Relaxed structures: Fm-3m Co2FeAl(100) on P4/nmm PaAs2(001)

1 cell of Co2FeAl(100) on 1 of PaAs2(001), with [01-1] along [100]; the film is strained by +0.2% and +0.2% in the plane and −0.2% along its normal. The learned potential PET-MAD placed the film on the substrate, for up to three pairs of terminations. DFT then relaxed up to 6 Å on each side of the interface, with the rest of the substrate held and the rest of the film rigid, and the same atoms of each slab alone.

The interface (5 Al, 8 As, 10 Co, 5 Fe and 4 Pa atoms), relaxed in r2SCAN+rVV10:
32
Lattice="3.9977 0 0 0 3.9977 0 0 0 43.2" pbc="T T F"
As 1.992 0.003 7.486
Pa 3.994 2.005 8.237
As 1.99 1.989 10.475
As 0.004 3.993 10.475
Pa 1.999 0 12.747
As 0 1.999 13.42
As 1.999 0 15.679
Pa 0 1.999 16.352
As 2.001 1.996 18.608
As 0.003 3.995 18.608
Pa 2.003 3.993 20.88
As 0.005 1.994 21.741
Co 2.004 1.994 23.03
Co 0.006 3.992 23.03
Fe 0.006 1.993 24.501
Al 2.005 3.992 24.472
Co 2.005 1.993 25.872
Co 0.006 3.992 25.873
Al 0.007 1.993 27.3
Fe 2.005 3.992 27.305
Co 2.006 1.993 28.708
Co 0.007 3.992 28.708
Fe 0.007 1.993 30.116
Al 2.006 3.992 30.116
Co 2.006 1.993 31.524
Co 0.007 3.992 31.524
Al 0.007 1.993 32.932
Fe 2.006 3.992 32.932
Co 2.006 1.993 34.341
Co 0.007 3.992 34.341
Fe 0.007 1.993 35.749
Al 2.006 3.992 35.749

The strained slab of Fm-3m Co2FeAl(100) alone (5 Al, 10 Co and 5 Fe atoms), relaxed in r2SCAN+rVV10:
20
Lattice="3.9977 0 0 0 3.9977 0 0 0 25.92" pbc="T T F"
Co 2.009 1.991 6.5
Co 0.011 3.989 6.5
Fe 0.011 1.991 8.044
Al 2.01 3.989 7.996
Co 2.01 1.99 9.424
Co 0.011 3.99 9.424
Fe 2.01 3.989 10.847
Al 0.011 1.991 10.858
Co 2.01 1.991 12.256
Co 0.011 3.989 12.256
Fe 0.011 1.991 13.664
Al 2.01 3.989 13.664
Co 2.01 1.991 15.072
Co 0.011 3.989 15.072
Al 0.011 1.991 16.48
Fe 2.01 3.989 16.48
Co 2.01 1.991 17.889
Co 0.011 3.989 17.889
Fe 0.011 1.991 19.297
Al 2.01 3.989 19.297

The interface (5 Al, 8 As, 10 Co, 5 Fe and 4 Pa atoms), relaxed in r2SCAN+rVV10:
32
Lattice="3.9977 0 0 0 3.9977 0 0 0 43.2" pbc="T T F"
As 1.992 0.003 7.353
Pa 3.994 2.005 8.105
As 1.99 1.989 10.343
As 0.004 3.993 10.342
Pa 1.999 0 12.615
As 0 1.999 13.288
As 1.999 0 15.547
Pa 0 1.999 16.22
As 0.007 0.003 18.49
As 2.006 2.001 18.478
Pa 2.011 0.004 20.746
As 0.013 2.004 21.57
Al 0.02 0.009 23.323
Fe 2.017 2.009 23.252
Co 2.019 0.01 24.629
Co 0.021 2.009 24.684
Fe 0.022 0.011 26.117
Al 2.021 2.009 26.101
Co 2.022 0.011 27.51
Co 0.024 2.01 27.512
Al 0.025 0.011 28.926
Fe 2.024 2.01 28.926
Co 2.024 0.011 30.334
Co 0.025 2.01 30.334
Fe 0.025 0.011 31.743
Al 2.024 2.01 31.743
Co 2.024 0.011 33.151
Co 0.025 2.01 33.151
Al 0.025 0.011 34.559
Fe 2.024 2.01 34.559
Co 2.024 0.011 35.967
Co 0.025 2.01 35.967

The strained slab of Fm-3m Co2FeAl(100) alone (5 Al, 10 Co and 5 Fe atoms), relaxed in r2SCAN+rVV10:
20
Lattice="3.9977 0 0 0 3.9977 0 0 0 25.92" pbc="T T F"
Al 0.065 0.026 6.586
Fe 2.064 2.024 6.686
Co 2.064 0.025 7.944
Co 0.065 2.024 7.944
Fe 0.065 0.025 9.444
Al 2.064 2.024 9.436
Co 2.064 0.025 10.822
Co 0.065 2.024 10.822
Al 0.065 0.025 12.256
Fe 2.064 2.024 12.256
Co 2.064 0.025 13.664
Co 0.065 2.024 13.664
Fe 0.065 0.025 15.072
Al 2.064 2.024 15.072
Co 2.064 0.025 16.48
Co 0.065 2.024 16.48
Al 0.065 0.025 17.889
Fe 2.064 2.024 17.889
Co 2.064 0.025 19.297
Co 0.065 2.024 19.297
